Relaxed surfaces of LiZn (Fd-3m)

Miller indices refer to the conventional cell with roughly a = 6.1 Å. A slab's termination, or an adsorbate's site, needn't be the most stable one. Unless it was free, the lattice is the bulk crystal's, which may come from another functional.

A (111) slab (8 Li and 8 Zn atoms), relaxed in PBEsol:
16
Lattice="4.2818 0 0 -2.1409 3.7082 0 0 0 27.1703" pbc="T T F"
Li 2.141 2.472 6.944
Zn 0 1.236 8.103
Zn 2.141 0 8.617
Li 2.141 2.472 9.637
Li 0 1.236 10.632
Zn 2.141 0 11.33
Zn 2.141 2.472 12.281
Li 0 1.236 13.209
Li 2.141 0 13.962
Zn 2.141 2.472 14.89
Zn 0 1.236 15.841
Li 2.141 0 16.538
Li 2.141 2.472 17.533
Zn 0 1.236 18.553
Zn 2.141 0 19.068
Li 2.141 2.472 20.226

A (331) slab (16 Li and 16 Zn atoms), relaxed in PBEsol:
32
Lattice="4.2818 0 0 2.1409 9.332 0 0 0 24.8263" pbc="T T F"
Li 3.217 5.284 7.046
Zn 1.075 3.626 7.66
Zn 3.215 2.387 7.813
Li 1.074 0.831 7.992
Li 5.357 8.399 8.225
Zn 5.355 5.744 9.014
Zn 3.216 7.114 8.985
Li 3.214 4.294 9.566
Zn 3.214 1.138 10.022
Li 1.074 2.623 10.015
Zn 3.212 9.132 10.483
Li 5.352 7.632 10.86
Li 3.212 6.194 11.326
Zn 5.354 4.698 11.504
Zn 3.21 3.129 11.862
Li 1.07 1.662 12.358
Li 3.212 0.302 12.468
Zn 3.213 8.168 12.965
Zn 5.351 6.599 13.322
Li 3.211 5.103 13.5
Li 1.07 3.665 13.967
Zn 3.211 2.164 14.343
Zn 1.068 0.827 14.804
Li 5.349 8.673 14.811
Li 3.208 7.002 15.26
Zn 3.207 4.182 15.841
Zn 5.349 5.553 15.813
Li 1.065 2.897 16.602
Li 3.208 1.134 16.834
Zn 3.207 8.909 17.013
Zn 5.348 7.67 17.166
Li 3.206 6.013 17.78

A (110) slab (14 Li and 14 Zn atoms), relaxed in PBEsol:
28
Lattice="4.2818 0 0 0 6.0554 0 0 0 26.9055" pbc="T T F"
Li 3.211 0.886 6.92
Li 1.07 5.169 6.92
Zn 1.07 2.383 7.207
Zn 3.211 3.672 7.207
Zn 1.07 0.71 9.107
Zn 3.211 5.345 9.107
Li 3.211 2.198 9.293
Li 1.07 3.857 9.293
Li 3.211 0.712 11.337
Zn 1.07 2.241 11.307
Zn 3.211 3.815 11.307
Li 1.07 5.343 11.337
Zn 1.07 0.751 13.453
Li 3.211 2.265 13.453
Li 1.07 3.79 13.453
Zn 3.211 5.304 13.453
Li 3.211 0.712 15.568
Zn 1.07 2.241 15.598
Zn 3.211 3.815 15.598
Li 1.07 5.343 15.568
Li 3.211 2.198 17.612
Li 1.07 3.857 17.612
Zn 1.07 0.71 17.799
Zn 3.211 5.345 17.799
Zn 1.07 2.383 19.699
Zn 3.211 3.672 19.699
Li 3.211 0.886 19.985
Li 1.07 5.169 19.985

A (100) slab (10 Li and 10 Zn atoms), relaxed in PBEsol:
20
Lattice="4.2818 0 0 0 4.2818 0 0 0 27.6847" pbc="T T F"
Li 0 1.07 6.733
Zn 2.141 3.211 7.169
Zn 0 3.211 8.508
Li 2.141 1.07 8.578
Zn 0 1.07 10.042
Li 2.141 3.211 10.113
Zn 2.141 1.07 11.569
Li 0 3.211 11.565
Li 0 1.07 13.081
Zn 2.141 3.211 13.058
Li 2.141 1.07 14.603
Zn 0 3.211 14.626
Zn 0 1.07 16.115
Li 2.141 3.211 16.12
Zn 2.141 1.07 17.643
Li 0 3.211 17.572
Li 0 1.07 19.107
Zn 2.141 3.211 19.177
Zn 0 3.211 20.515
Li 2.141 1.07 20.951
